Relaxed structures: Fr2CuCl5

Biaxial strain was applied to Fr2CuCl5 in the (001) plane. Positive strain is tensile. Indices refer to the conventional cell of the ordered crystal (P4/mmm). The atoms and the rest of the lattice relaxed, so that the only stress is the imposed one.

Fr2CuCl5 (P4/mmm), -1.5% biaxial strain in the (001) plane, spin-polarized, relaxed in r2SCAN (VASP):
{"group": "P4/mmm", "cell": {"a": 7.191, "c": 5.217}, "sites": [["Cl", "1b", 0, 0, 0.5], ["Cl", "4j", 0.2239, 0.2239, 0], ["Cu", "1a", 0, 0, 0], ["Fr", "2e", 0, 0.5, 0.5]]}

Fr2CuCl5 (P4/mmm), -1.5% biaxial strain in the (001) plane, spin-polarized, relaxed in PBEsol (VASP):
{"group": "P4/mmm", "cell": {"a": 7.042, "c": 5.161}, "sites": [["Cl", "1b", 0, 0, 0.5], ["Cl", "4j", 0.2262, 0.2262, 0], ["Cu", "1a", 0, 0, 0], ["Fr", "2e", 0, 0.5, 0.5]]}

Fr2CuCl5 (P4/mmm), -0.75% biaxial strain in the (001) plane, spin-polarized, relaxed in r2SCAN (VASP):
{"group": "P4/mmm", "cell": {"a": 7.246, "c": 5.177}, "sites": [["Cl", "1b", 0, 0, 0.5], ["Cl", "4j", 0.2228, 0.2228, 0], ["Cu", "1a", 0, 0, 0], ["Fr", "2e", 0, 0.5, 0.5]]}

Fr2CuCl5 (P4/mmm), -0.75% biaxial strain in the (001) plane, spin-polarized, relaxed in PBEsol (VASP):
{"group": "P4/mmm", "cell": {"a": 7.096, "c": 5.112}, "sites": [["Cl", "1b", 0, 0, 0.5], ["Cl", "4j", 0.2251, 0.2251, 0], ["Cu", "1a", 0, 0, 0], ["Fr", "2e", 0, 0.5, 0.5]]}

Fr2CuCl5 (P4/mmm), +0.75% biaxial strain in the (001) plane, spin-polarized, relaxed in r2SCAN (VASP):
{"group": "P4/mmm", "cell": {"a": 7.356, "c": 5.128}, "sites": [["Cl", "1b", 0, 0, 0.5], ["Cl", "4j", 0.2201, 0.2201, 0], ["Cu", "1a", 0, 0, 0], ["Fr", "2e", 0, 0.5, 0.5]]}

Fr2CuCl5 (P4/mmm), +0.75% biaxial strain in the (001) plane, spin-polarized, relaxed in PBEsol (VASP):
{"group": "P4/mmm", "cell": {"a": 7.203, "c": 5.057}, "sites": [["Cl", "1b", 0, 0, 0.5], ["Cl", "4j", 0.2225, 0.2225, 0], ["Cu", "1a", 0, 0, 0], ["Fr", "2e", 0, 0.5, 0.5]]}

Fr2CuCl5 (P4/mmm), +1.5% biaxial strain in the (001) plane, spin-polarized, relaxed in r2SCAN (VASP):
{"group": "P4/mmm", "cell": {"a": 7.41, "c": 5.108}, "sites": [["Cl", "1b", 0, 0, 0.5], ["Cl", "4j", 0.2187, 0.2187, 0], ["Cu", "1a", 0, 0, 0], ["Fr", "2e", 0, 0.5, 0.5]]}

Fr2CuCl5 (P4/mmm), +1.5% biaxial strain in the (001) plane, spin-polarized, relaxed in PBEsol (VASP):
{"group": "P4/mmm", "cell": {"a": 7.257, "c": 5.01}, "sites": [["Cl", "1b", 0, 0, 0.5], ["Cl", "4j", 0.2215, 0.2215, 0], ["Cu", "1a", 0, 0, 0], ["Fr", "2e", 0, 0.5, 0.5]]}

Fr2CuCl5 (P4/mmm), +1.5% biaxial strain in the (001) plane, other dimensions held, spin-polarized, relaxed in r2SCAN (VASP):
{"group": "P4/mmm", "cell": {"a": 7.41, "c": 5.15}, "sites": [["Cl", "1b", 0, 0, 0.5], ["Cl", "4j", 0.2184, 0.2184, 0], ["Cu", "1a", 0, 0, 0], ["Fr", "2e", 0, 0.5, 0.5]]}

Fr2CuCl5 (P4/mmm), +1.5% biaxial strain in the (001) plane, other dimensions held, spin-polarized, relaxed in PBEsol (VASP):
{"group": "P4/mmm", "cell": {"a": 7.257, "c": 5.084}, "sites": [["Cl", "1b", 0, 0, 0.5], ["Cl", "4j", 0.2208, 0.2208, 0], ["Cu", "1a", 0, 0, 0], ["Fr", "2e", 0, 0.5, 0.5]]}
